Relaxed structures from a DFT study of an adlayer of cod on Ir(111)

They can include metastable forms and reference structures, such as a clean host or a free molecule. Learned potentials proposed many of the starting structures, and made any amorphous part.

A slab (C56H84Ir150), relaxed in rev-vdW-DF2 with the first 100 atoms held:
290
Lattice="13.643 0 0 -6.8215 11.8152 0 0 0 32.5" pbc="T T F"
Ir 1.364 0.788 6
Ir 4.093 0.788 6
Ir 6.821 0.788 6
Ir 9.55 0.788 6
Ir 12.279 0.788 6
Ir 0 3.151 6
Ir 2.729 3.151 6
Ir 5.457 3.151 6
Ir 8.186 3.151 6
Ir 10.914 3.151 6
Ir -1.364 5.514 6
Ir 1.364 5.514 6
Ir 4.093 5.514 6
Ir 6.822 5.514 6
Ir 9.55 5.514 6
Ir -2.729 7.877 6
Ir 0 7.877 6
Ir 2.729 7.877 6
Ir 5.457 7.877 6
Ir 8.186 7.877 6
Ir -4.093 10.24 6
Ir -1.364 10.24 6
Ir 1.364 10.24 6
Ir 4.093 10.24 6
Ir 6.822 10.24 6
Ir 0 0 8.228
Ir 2.729 0 8.228
Ir 5.457 0 8.228
Ir 8.186 0 8.228
Ir 10.914 0 8.228
Ir -1.364 2.363 8.228
Ir 1.364 2.363 8.228
Ir 4.093 2.363 8.228
Ir 6.822 2.363 8.228
Ir 9.55 2.363 8.228
Ir -2.729 4.726 8.228
Ir 0 4.726 8.228
Ir 2.729 4.726 8.228
Ir 5.457 4.726 8.228
Ir 8.186 4.726 8.228
Ir -4.093 7.089 8.228
Ir -1.364 7.089 8.228
Ir 1.364 7.089 8.228
Ir 4.093 7.089 8.228
Ir 6.821 7.089 8.228
Ir -5.457 9.452 8.228
Ir -2.729 9.452 8.228
Ir 0 9.452 8.228
Ir 2.729 9.452 8.228
Ir 5.457 9.452 8.228
Ir 0 1.575 10.456
Ir 2.729 1.575 10.456
Ir 5.457 1.575 10.456
Ir 8.186 1.575 10.456
Ir 10.914 1.575 10.456
Ir -1.364 3.938 10.456
Ir 1.364 3.938 10.456
Ir 4.093 3.938 10.456
Ir 6.822 3.938 10.456
Ir 9.55 3.938 10.456
Ir -2.729 6.301 10.456
Ir 0 6.301 10.456
Ir 2.729 6.301 10.456
Ir 5.457 6.301 10.456
Ir 8.186 6.301 10.456
Ir -4.093 8.665 10.456
Ir -1.364 8.665 10.456
Ir 1.364 8.665 10.456
Ir 4.093 8.665 10.456
Ir 6.821 8.665 10.456
Ir -5.457 11.027 10.456
Ir -2.729 11.027 10.456
Ir 0 11.027 10.456
Ir 2.729 11.027 10.456
Ir 5.457 11.027 10.456
Ir 1.364 0.788 12.684
Ir 4.093 0.788 12.684
Ir 6.821 0.788 12.684
Ir 9.55 0.788 12.684
Ir 12.279 0.788 12.684
Ir 0 3.151 12.684
Ir 2.729 3.151 12.684
Ir 5.457 3.151 12.684
Ir 8.186 3.151 12.684
Ir 10.914 3.151 12.684
Ir -1.364 5.514 12.684
Ir 1.364 5.514 12.684
Ir 4.093 5.514 12.684
Ir 6.822 5.514 12.684
Ir 9.55 5.514 12.684
Ir -2.729 7.877 12.684
Ir 0 7.877 12.684
Ir 2.729 7.877 12.684
Ir 5.457 7.877 12.684
Ir 8.186 7.877 12.684
Ir -4.093 10.24 12.684
Ir -1.364 10.24 12.684
Ir 1.364 10.24 12.684
Ir 4.093 10.24 12.684
Ir 6.822 10.24 12.684
Ir -1.34 2.357 14.915
Ir 1.365 2.356 14.895
Ir 4.106 2.353 14.893
Ir 6.821 2.364 14.906
Ir 9.553 2.364 14.897
Ir -0.005 4.74 14.899
Ir 2.722 4.728 14.88
Ir 5.472 4.725 14.906
Ir 8.168 4.716 14.91
Ir 10.909 4.733 14.896
Ir -1.373 7.07 14.919
Ir 1.347 7.097 14.917
Ir 4.1 7.096 14.894
Ir 6.816 7.101 14.901
Ir 9.55 7.081 14.912
Ir 0.009 9.442 14.898
Ir -2.742 9.459 14.906
Ir 2.721 9.468 14.913
Ir 5.478 9.469 14.922
Ir 8.171 9.472 14.938
Ir -4.096 11.802 14.912
Ir -1.364 11.81 14.924
Ir 1.379 11.802 14.899
Ir 4.103 11.803 14.92
Ir 0.024 0.004 14.964
Ir 8.216 1.546 17.041
Ir 2.755 1.573 17.039
Ir 10.91 1.607 17.049
Ir 4.082 3.95 17.03
Ir -1.375 3.953 17.037
Ir 2.717 6.293 17.027
Ir 8.151 6.302 17.042
Ir -1.388 8.663 17.036
Ir 4.058 8.673 17.025
Ir 5.478 1.579 17.125
Ir 9.508 3.94 17.113
Ir 1.395 3.951 17.085
Ir 5.423 6.317 17.13
Ir -4.12 8.638 17.064
Ir 0.029 11.005 17.063
Ir 0.02 1.648 17.213
Ir -2.784 6.259 17.232
Ir 1.346 8.637 17.233
Ir 6.799 8.64 17.213
Ir -2.723 10.987 17.173
Ir 5.478 11.054 17.151
Ir 6.766 3.912 17.263
Ir -0.049 6.33 17.255
Ir 2.757 11.023 17.277
Ir -5.38 11.086 17.372
C 1.338 3.563 19.135
H 11.599 0.769 19.157
C 5.719 1.908 19.201
C 0.515 2.323 19.237
C 9.518 4.42 19.169
C -3.043 5.439 19.247
C 5.495 6.82 19.171
C 6.317 8.061 19.239
C 4.936 11.481 19.158
C 6.486 3.192 19.334
H 3.394 4.183 19.334
C -0.11 7.138 19.304
H -1.04 7.719 19.342
H 3.621 7.762 19.301
C 1.082 8.024 19.288
C -3.04 10.904 19.276
C 3.578 10.897 19.302
H -0.513 11.647 19.343
H 1.177 1.483 19.42
H 0.744 4.415 19.435
H -2.096 4.903 19.397
H 8.539 4.869 19.403
H -2.601 8.831 19.351
H 9.114 2.368 19.499
H 7.529 2.933 19.508
H 1.936 7.374 19.495
H 3.649 9.822 19.53
C -4.511 11.011 19.521
H 4.25 0.025 19.584
H 4.688 2.014 19.555
H 6.073 5.987 19.554
H 5.686 8.896 19.559
H 3.553 6.054 19.747
H -4.963 10.03 19.688
H 3.075 2.528 19.828
H 0.601 10.048 19.769
C 6.423 0.773 19.922
H 7.491 1.002 19.895
H 10.747 2.803 19.88
H -1.241 3.294 19.873
C 2.663 3.547 19.878
C 4.16 6.968 19.854
H -3.836 7.317 19.867
H -1.287 9.852 19.919
H 6.588 10.287 19.882
C 9.716 3.153 19.978
H 7.893 6.84 19.952
H 8.294 8.54 19.995
C -2.374 9.722 19.964
H 1.677 11.508 20.005
H -0.089 0.161 20.079
H 9.752 0.897 20.168
H 5.111 4.609 20.212
H -0.676 5.261 20.167
C 7.48 7.832 20.184
C 1.115 9.201 20.242
C 6.019 11.17 20.175
C -0.575 2.515 20.274
C -3.222 6.518 20.291
H 2.16 9.477 20.333
C 2.708 11.653 20.299
H 12.44 1.637 20.432
H 1.002 5.761 20.391
C -0.034 6.109 20.423
C 6.02 4.063 20.49
H -2.246 6.959 20.475
H 6.779 4.823 20.727
C 2.109 0.083 20.776
H 1.228 0.715 20.763
H 2.94 0.8 20.834
C 4.184 7.429 21.327
H 4.513 8.479 21.329
H -3.891 9.071 21.328
C 5.975 0.489 21.372
H 4.895 0.689 21.445
C 2.616 4.014 21.358
H 8.756 5.766 21.447
C -2.823 9.319 21.396
C 9.294 3.213 21.454
H 8.341 3.759 21.5
H 0.125 4.109 21.496
H 1.922 4.857 21.456
H -0.757 11.231 21.538
H 4.777 2.684 21.566
H 3.589 4.434 21.616
C 9.776 6.129 21.648
H -2.324 8.37 21.609
H -0.504 8.793 21.605
C -0.141 3.068 21.662
H 3.145 7.422 21.676
C 7.114 7.941 21.689
C 0.546 9.08 21.675
H 4.901 10.142 21.689
C 5.616 10.975 21.651
H 9.056 2.193 21.769
C 5.626 3.34 21.808
H 6.515 8.849 21.801
C 2.788 11.336 21.823
C -0.329 6.41 21.929
H -1.165 7.112 22.035
H -5.252 10.18 22.002
H 3.038 10.274 21.98
H 0.561 10.089 22.098
H -3.977 7.063 22.216
H 6.51 10.627 22.174
C -4.827 11.181 22.16
H 1.782 11.471 22.225
C 2.236 2.953 22.347
H -1.055 3.076 22.27
C 5.046 6.649 22.261
H 8.04 8.121 22.254
C 10.239 3.82 22.438
H -0.697 5.476 22.363
C 6.368 6.83 22.372
C 11.864 0.266 22.469
C 6.679 1.218 22.475
C 0.984 2.494 22.458
H 5.236 4.129 22.464
C 10.457 5.135 22.53
C 10.543 0.384 22.606
C 6.575 2.539 22.631
C 1.235 8.164 22.628
C -2.619 10.201 22.583
C 0.823 6.9 22.748
H -5.56 11.733 22.757
H 4.557 5.887 22.875
H 12.538 0.902 23.045
H 3.026 2.532 22.98
C -3.568 11.061 22.954
H 10.732 3.15 23.147
H 6.938 6.19 23.056
H 7.288 0.643 23.178
H 0.764 1.732 23.21
H 2.062 8.551 23.232
H -1.7 10.099 23.166
H 10.116 1.117 23.294
H -2.535 5.516 23.32
H 7.117 3.043 23.437
H 1.309 6.207 23.442
H -3.437 11.7 23.833

A slab (C56H84Ir150), relaxed in rev-vdW-DF2 with the first 100 atoms held:
290
Lattice="13.643 0 0 -6.8215 11.8152 0 0 0 32.5" pbc="T T F"
Ir 1.364 0.788 6
Ir 4.093 0.788 6
Ir 6.821 0.788 6
Ir 9.55 0.788 6
Ir 12.279 0.788 6
Ir 0 3.151 6
Ir 2.729 3.151 6
Ir 5.457 3.151 6
Ir 8.186 3.151 6
Ir 10.914 3.151 6
Ir -1.364 5.514 6
Ir 1.364 5.514 6
Ir 4.093 5.514 6
Ir 6.822 5.514 6
Ir 9.55 5.514 6
Ir -2.729 7.877 6
Ir 0 7.877 6
Ir 2.729 7.877 6
Ir 5.457 7.877 6
Ir 8.186 7.877 6
Ir -4.093 10.24 6
Ir -1.364 10.24 6
Ir 1.364 10.24 6
Ir 4.093 10.24 6
Ir 6.822 10.24 6
Ir 0 0 8.228
Ir 2.729 0 8.228
Ir 5.457 0 8.228
Ir 8.186 0 8.228
Ir 10.914 0 8.228
Ir -1.364 2.363 8.228
Ir 1.364 2.363 8.228
Ir 4.093 2.363 8.228
Ir 6.822 2.363 8.228
Ir 9.55 2.363 8.228
Ir -2.729 4.726 8.228
Ir 0 4.726 8.228
Ir 2.729 4.726 8.228
Ir 5.457 4.726 8.228
Ir 8.186 4.726 8.228
Ir -4.093 7.089 8.228
Ir -1.364 7.089 8.228
Ir 1.364 7.089 8.228
Ir 4.093 7.089 8.228
Ir 6.821 7.089 8.228
Ir -5.457 9.452 8.228
Ir -2.729 9.452 8.228
Ir 0 9.452 8.228
Ir 2.729 9.452 8.228
Ir 5.457 9.452 8.228
Ir 0 1.575 10.456
Ir 2.729 1.575 10.456
Ir 5.457 1.575 10.456
Ir 8.186 1.575 10.456
Ir 10.914 1.575 10.456
Ir -1.364 3.938 10.456
Ir 1.364 3.938 10.456
Ir 4.093 3.938 10.456
Ir 6.822 3.938 10.456
Ir 9.55 3.938 10.456
Ir -2.729 6.301 10.456
Ir 0 6.301 10.456
Ir 2.729 6.301 10.456
Ir 5.457 6.301 10.456
Ir 8.186 6.301 10.456
Ir -4.093 8.665 10.456
Ir -1.364 8.665 10.456
Ir 1.364 8.665 10.456
Ir 4.093 8.665 10.456
Ir 6.821 8.665 10.456
Ir -5.457 11.027 10.456
Ir -2.729 11.027 10.456
Ir 0 11.027 10.456
Ir 2.729 11.027 10.456
Ir 5.457 11.027 10.456
Ir 1.364 0.788 12.684
Ir 4.093 0.788 12.684
Ir 6.821 0.788 12.684
Ir 9.55 0.788 12.684
Ir 12.279 0.788 12.684
Ir 0 3.151 12.684
Ir 2.729 3.151 12.684
Ir 5.457 3.151 12.684
Ir 8.186 3.151 12.684
Ir 10.914 3.151 12.684
Ir -1.364 5.514 12.684
Ir 1.364 5.514 12.684
Ir 4.093 5.514 12.684
Ir 6.822 5.514 12.684
Ir 9.55 5.514 12.684
Ir -2.729 7.877 12.684
Ir 0 7.877 12.684
Ir 2.729 7.877 12.684
Ir 5.457 7.877 12.684
Ir 8.186 7.877 12.684
Ir -4.093 10.24 12.684
Ir -1.364 10.24 12.684
Ir 1.364 10.24 12.684
Ir 4.093 10.24 12.684
Ir 6.822 10.24 12.684
Ir -1.34 2.352 14.914
Ir 1.363 2.354 14.896
Ir 4.102 2.357 14.885
Ir 6.823 2.366 14.901
Ir 9.553 2.364 14.89
Ir -0.004 4.739 14.897
Ir 2.723 4.73 14.879
Ir 5.473 4.729 14.908
Ir 8.168 4.716 14.909
Ir 10.91 4.73 14.894
Ir -1.373 7.068 14.917
Ir 1.349 7.097 14.917
Ir 4.102 7.1 14.898
Ir 6.815 7.102 14.907
Ir 9.551 7.077 14.908
Ir 0.011 9.442 14.898
Ir -2.741 9.457 14.902
Ir 2.724 9.472 14.92
Ir 5.477 9.475 14.938
Ir 8.169 9.47 14.934
Ir -4.1 11.801 14.912
Ir -1.366 11.809 14.916
Ir 1.377 11.804 14.894
Ir 4.108 11.802 14.93
Ir 0.015 -0.001 14.976
Ir 2.757 1.57 17.034
Ir 8.216 1.552 17.034
Ir 10.918 1.607 17.05
Ir -1.369 3.947 17.035
Ir 4.085 3.951 17.028
Ir 2.721 6.298 17.028
Ir 8.155 6.295 17.044
Ir -1.385 8.66 17.031
Ir 4.06 8.679 17.036
Ir 5.47 1.59 17.098
Ir 9.512 3.931 17.111
Ir 1.401 3.952 17.079
Ir 5.423 6.319 17.147
Ir -4.113 8.625 17.055
Ir 0.024 11.002 17.055
Ir 0.019 1.643 17.218
Ir -2.781 6.249 17.234
Ir -0.047 6.324 17.249
Ir 1.345 8.634 17.23
Ir 6.814 8.633 17.22
Ir -2.718 10.989 17.159
Ir 5.479 11.047 17.237
Ir 6.77 3.916 17.268
Ir -5.385 11.061 17.335
Ir 2.747 11.053 17.269
C 1.379 3.576 19.127
C 5.723 1.9 19.163
C 0.572 2.328 19.222
C 9.538 4.378 19.172
C -3.036 5.41 19.246
C 5.512 6.828 19.194
H -0.562 11.617 19.217
H 11.679 0.717 19.29
C 6.495 3.177 19.334
H 3.422 4.227 19.336
C -0.107 7.111 19.302
H -1.037 7.69 19.343
C 1.084 8 19.278
C 6.357 8.056 19.255
H -2.603 8.796 19.311
C -3.042 10.868 19.255
C 3.474 10.941 19.295
C 4.886 11.432 19.289
H 1.238 1.499 19.417
H 0.778 4.422 19.427
H 8.556 4.816 19.416
H -2.082 4.888 19.398
H 3.654 7.809 19.352
H 3.506 9.851 19.449
C -4.524 10.904 19.424
H 4.701 1.981 19.547
H 9.151 2.317 19.52
H 7.538 2.91 19.508
H 1.942 7.35 19.478
H 5.746 8.918 19.509
H 4.195 -0.001 19.616
H 6.077 5.985 19.578
H -4.93 9.9 19.57
H 7.514 0.936 19.676
C 6.446 0.737 19.795
H 3.134 2.56 19.801
H -1.205 3.262 19.84
H 3.558 6.092 19.752
H -3.855 7.28 19.847
H 0.622 10.026 19.77
H 10.789 2.766 19.861
C 2.702 3.569 19.869
C 4.18 6.993 19.885
C -2.369 9.683 19.928
H -1.282 9.811 19.88
C 9.759 3.112 19.979
H -0.655 5.224 20.147
H 7.88 6.831 20.064
H 8.318 8.521 20.06
C -0.525 2.498 20.245
H 5.122 4.583 20.247
C 7.483 7.839 20.244
C 1.107 9.165 20.248
H 6.665 10.594 20.203
H 1.617 11.521 20.192
C -3.232 6.493 20.283
H 9.744 0.856 20.399
H 12.516 1.602 20.379
H 1.012 5.749 20.405
C -0.031 6.079 20.421
H 2.152 9.422 20.382
C 2.672 11.61 20.407
H 0.924 0.336 20.516
C 6.032 4.03 20.507
H -2.263 6.949 20.465
C 5.651 10.877 20.511
H 2.588 0.874 20.603
C -4.875 11.797 20.614
H 6.794 4.785 20.75
H 5.154 9.934 20.752
C 6.074 0.446 21.259
H -3.888 9.069 21.31
H 5 0.654 21.375
C 2.652 4.005 21.358
H 8.753 5.718 21.437
C 4.192 7.402 21.377
H 4.487 8.461 21.434
C -2.815 9.297 21.362
H -0.663 11.186 21.412
C 9.362 3.183 21.462
H 8.393 3.7 21.507
H 0.161 4.091 21.462
H 1.97 4.858 21.468
H -0.541 8.657 21.529
H 4.811 2.619 21.584
C -0.113 3.055 21.636
H 3.631 4.406 21.626
C 9.762 6.11 21.64
H -2.331 8.349 21.605
C 0.485 9.004 21.648
H -0.172 0.525 21.747
H 3.152 7.352 21.722
C 7.095 7.993 21.745
H 9.163 2.16 21.794
C 5.662 3.275 21.819
H 6.48 8.898 21.847
H 3.464 10.136 21.847
C -0.351 6.35 21.929
C 2.888 11.071 21.858
C 5.853 11.61 21.871
H -1.205 7.029 22.041
H -5.261 10.202 22.04
H 0.407 10.005 22.086
C -4.807 11.204 22.055
H -1.036 3.073 22.231
H -4.021 7.05 22.191
C 6.828 1.159 22.332
C 2.26 2.94 22.339
H -0.702 5.404 22.346
C 5.074 6.621 22.292
H 8.016 8.196 22.309
H 1.917 10.81 22.279
C 10.284 3.822 22.447
C 6.385 6.856 22.422
C 1.003 2.49 22.453
H 5.287 4.044 22.507
C 10.457 5.143 22.542
C -2.584 10.239 22.49
H 6.304 10.832 22.516
C 6.662 2.463 22.569
C 1.186 8.122 22.623
H 1.351 0.002 22.664
C 11.661 0.472 22.734
C 10.357 0.229 22.781
C 0.786 6.856 22.76
C -3.506 11.153 22.785
H 7.53 0.585 22.942
H 4.61 5.826 22.883
H 3.041 2.53 22.988
H 6.977 6.226 23.096
H -1.659 10.168 23.068
H 0.771 1.758 23.232
H 10.775 3.162 23.168
H 2.006 8.533 23.22
H -2.564 5.547 23.344
H 7.232 2.953 23.365
H 9.733 0.76 23.506
H 12.095 1.18 23.451
H 1.269 6.175 23.468
H 3.475 0.048 23.603

A slab (C56H84Ir150), relaxed in rev-vdW-DF2 with the first 100 atoms held:
290
Lattice="13.643 0 0 -6.8215 11.8152 0 0 0 32.5" pbc="T T F"
Ir 1.364 0.788 6
Ir 4.093 0.788 6
Ir 6.821 0.788 6
Ir 9.55 0.788 6
Ir 12.279 0.788 6
Ir 0 3.151 6
Ir 2.729 3.151 6
Ir 5.457 3.151 6
Ir 8.186 3.151 6
Ir 10.914 3.151 6
Ir -1.364 5.514 6
Ir 1.364 5.514 6
Ir 4.093 5.514 6
Ir 6.822 5.514 6
Ir 9.55 5.514 6
Ir -2.729 7.877 6
Ir 0 7.877 6
Ir 2.729 7.877 6
Ir 5.457 7.877 6
Ir 8.186 7.877 6
Ir -4.093 10.24 6
Ir -1.364 10.24 6
Ir 1.364 10.24 6
Ir 4.093 10.24 6
Ir 6.822 10.24 6
Ir 0 0 8.228
Ir 2.729 0 8.228
Ir 5.457 0 8.228
Ir 8.186 0 8.228
Ir 10.914 0 8.228
Ir -1.364 2.363 8.228
Ir 1.364 2.363 8.228
Ir 4.093 2.363 8.228
Ir 6.822 2.363 8.228
Ir 9.55 2.363 8.228
Ir -2.729 4.726 8.228
Ir 0 4.726 8.228
Ir 2.729 4.726 8.228
Ir 5.457 4.726 8.228
Ir 8.186 4.726 8.228
Ir -4.093 7.089 8.228
Ir -1.364 7.089 8.228
Ir 1.364 7.089 8.228
Ir 4.093 7.089 8.228
Ir 6.821 7.089 8.228
Ir -5.457 9.452 8.228
Ir -2.729 9.452 8.228
Ir 0 9.452 8.228
Ir 2.729 9.452 8.228
Ir 5.457 9.452 8.228
Ir 0 1.575 10.456
Ir 2.729 1.575 10.456
Ir 5.457 1.575 10.456
Ir 8.186 1.575 10.456
Ir 10.914 1.575 10.456
Ir -1.364 3.938 10.456
Ir 1.364 3.938 10.456
Ir 4.093 3.938 10.456
Ir 6.822 3.938 10.456
Ir 9.55 3.938 10.456
Ir -2.729 6.301 10.456
Ir 0 6.301 10.456
Ir 2.729 6.301 10.456
Ir 5.457 6.301 10.456
Ir 8.186 6.301 10.456
Ir -4.093 8.665 10.456
Ir -1.364 8.665 10.456
Ir 1.364 8.665 10.456
Ir 4.093 8.665 10.456
Ir 6.821 8.665 10.456
Ir -5.457 11.027 10.456
Ir -2.729 11.027 10.456
Ir 0 11.027 10.456
Ir 2.729 11.027 10.456
Ir 5.457 11.027 10.456
Ir 1.364 0.788 12.684
Ir 4.093 0.788 12.684
Ir 6.821 0.788 12.684
Ir 9.55 0.788 12.684
Ir 12.279 0.788 12.684
Ir 0 3.151 12.684
Ir 2.729 3.151 12.684
Ir 5.457 3.151 12.684
Ir 8.186 3.151 12.684
Ir 10.914 3.151 12.684
Ir -1.364 5.514 12.684
Ir 1.364 5.514 12.684
Ir 4.093 5.514 12.684
Ir 6.822 5.514 12.684
Ir 9.55 5.514 12.684
Ir -2.729 7.877 12.684
Ir 0 7.877 12.684
Ir 2.729 7.877 12.684
Ir 5.457 7.877 12.684
Ir 8.186 7.877 12.684
Ir -4.093 10.24 12.684
Ir -1.364 10.24 12.684
Ir 1.364 10.24 12.684
Ir 4.093 10.24 12.684
Ir 6.822 10.24 12.684
Ir 4.103 2.345 14.889
Ir -1.342 2.353 14.91
Ir 1.358 2.358 14.899
Ir 6.82 2.361 14.902
Ir 9.552 2.361 14.895
Ir -0.006 4.742 14.895
Ir 2.718 4.734 14.88
Ir 5.472 4.737 14.915
Ir 8.172 4.716 14.899
Ir 10.907 4.731 14.893
Ir -4.088 7.082 14.902
Ir -1.374 7.072 14.912
Ir 1.352 7.098 14.908
Ir 4.088 7.114 14.903
Ir 6.817 7.109 14.892
Ir 0.014 9.444 14.9
Ir -5.468 9.481 14.925
Ir -2.738 9.467 14.899
Ir 2.75 9.462 14.945
Ir -4.103 11.807 14.914
Ir -1.365 11.809 14.916
Ir 1.377 11.801 14.899
Ir 4.109 11.796 14.925
Ir 0.009 0.006 14.982
Ir 5.459 9.477 14.956
Ir 8.206 1.544 17.045
Ir 2.747 1.581 17.039
Ir 10.916 1.61 17.046
Ir -1.378 3.949 17.028
Ir 4.068 3.929 17.017
Ir 2.706 6.288 17.041
Ir 8.155 6.299 17.03
Ir -4.107 8.632 17.046
Ir -1.397 8.675 17.027
Ir 5.468 1.578 17.147
Ir 9.507 3.94 17.105
Ir 1.383 3.97 17.079
Ir 5.424 6.251 17.072
Ir 6.836 8.651 17.144
Ir 0.008 11.018 17.059
Ir 0.03 1.651 17.239
Ir 6.767 3.906 17.218
Ir -2.78 6.253 17.226
Ir -0.053 6.339 17.235
Ir 1.338 8.641 17.16
Ir 4.126 8.581 17.232
Ir -2.741 11.004 17.182
Ir 2.749 11.038 17.194
Ir -5.413 11.061 17.321
Ir 5.469 11.068 17.252
H 5.285 6.58 18.92
C 1.213 3.742 19.139
C 5.021 7.718 19.079
C 5.581 2.06 19.217
C 0.622 2.388 19.235
C 9.503 4.45 19.152
C -3.023 5.427 19.241
C 0.984 8.142 19.209
C 6.358 8.369 19.182
C 3.377 11.043 19.23
H 11.598 0.792 19.252
C 6.376 3.339 19.274
H 0.436 4.466 19.347
C -0.162 7.2 19.258
H -1.116 7.747 19.27
H -2.67 8.862 19.316
C -3.195 10.913 19.27
C 4.789 11.505 19.281
H 1.414 1.673 19.435
H -2.093 4.857 19.4
H 8.54 4.941 19.367
C -4.682 10.91 19.434
H 4.524 2.214 19.479
H 8.994 2.43 19.464
H 2.915 4.956 19.525
H 1.867 7.56 19.479
H 6.267 9.402 19.476
H 3.372 9.973 19.459
H 0.327 10.157 19.501
H 4.016 0.058 19.627
H 7.392 3.074 19.571
H -5.063 9.896 19.61
H -0.781 11.803 19.619
H 8.323 0.003 19.837
H -1.303 3.023 19.79
H 3.198 3.24 19.763
H 4.977 4.896 19.839
H 7.488 6.636 19.819
H 8.366 8.145 19.758
H 10.643 2.787 19.897
C 2.465 4.04 19.948
H -3.827 7.288 19.863
C -2.498 9.753 19.948
H -1.424 9.94 19.93
C 9.622 3.181 19.965
C 6.178 0.971 20.092
H 7.253 1.154 20.125
C 7.404 7.708 20.054
H 3.251 8.388 20.078
C 0.873 9.381 20.064
C 9.34 0.004 20.212
H 9.694 1.029 20.206
C -0.518 2.384 20.227
H -0.706 5.364 20.224
H 3.49 6.664 20.155
H 1.874 9.762 20.186
H 12.691 1.397 20.321
C 5.852 4.374 20.257
H 0.984 5.864 20.338
C -3.19 6.507 20.284
C 4.015 7.627 20.259
H 6.518 10.755 20.337
H 6.613 5.144 20.439
C -0.044 6.215 20.415
H 0.771 0.397 20.51
H -2.223 6.97 20.451
H 2.45 0.864 20.648
C 5.464 10.954 20.556
C -5.047 11.811 20.627
H 5.001 9.978 20.701
H -0.715 8.732 21.349
H -4.034 9.084 21.264
H 4.55 3.103 21.387
C 9.166 3.265 21.43
C -2.969 9.328 21.358
C 5.658 0.896 21.544
H 8.258 3.887 21.455
H -0.217 4.037 21.55
C 2.321 4.263 21.479
H 8.793 5.799 21.455
C 0.235 9.249 21.457
H 4.579 1.13 21.556
C 5.378 3.787 21.609
C 9.829 6.117 21.647
C 7.225 7.959 21.58
H -2.471 8.385 21.59
H 8.84 2.267 21.739
C -0.277 2.952 21.652
H 1.486 4.939 21.668
H 6.675 8.905 21.693
H 2.942 10.311 21.737
C 2.51 11.322 21.685
H 3.204 4.818 21.81
C 4.324 7.826 21.772
H -0.013 10.258 21.803
H 13.218 0.504 21.933
C -0.274 6.528 21.931
H 4.691 8.85 21.943
H -1.113 11.669 21.863
H 8.212 8.131 22.022
H -5.454 10.175 21.999
H 1.469 11.228 22.004
C 5.567 11.614 21.966
H -1.218 7.068 22.083
C -5.02 11.181 22.054
H -1.203 2.756 22.205
H 4.958 4.629 22.161
H -3.877 7.04 22.24
H 3.326 7.795 22.226
C 2.106 3.069 22.354
C 10.157 3.787 22.413
H -0.444 5.555 22.411
C 6.539 6.92 22.406
C 6.39 1.742 22.539
C 0.9 2.497 22.455
C 6.307 3.076 22.533
C 10.485 5.079 22.495
C 5.209 6.883 22.512
C 1.036 8.531 22.485
C -2.789 10.241 22.517
H 5.956 10.792 22.602
C 10.019 0.365 22.692
C 0.812 7.231 22.685
H -5.71 11.76 22.666
C 11.34 0.474 22.784
C -3.738 11.125 22.819
H 2.938 2.708 22.968
H 7.158 6.218 22.973
H 10.612 3.068 23.097
H 1.785 9.073 23.067
H -1.882 10.158 23.122
H 0.754 1.698 23.186
H 4.732 6.182 23.204
H 7.036 1.237 23.265
H 6.88 3.667 23.256
H -2.444 5.406 23.256
H 9.396 0.906 23.412
H 1.386 6.663 23.424
H 11.757 1.082 23.596
H -3.612 11.813 23.662
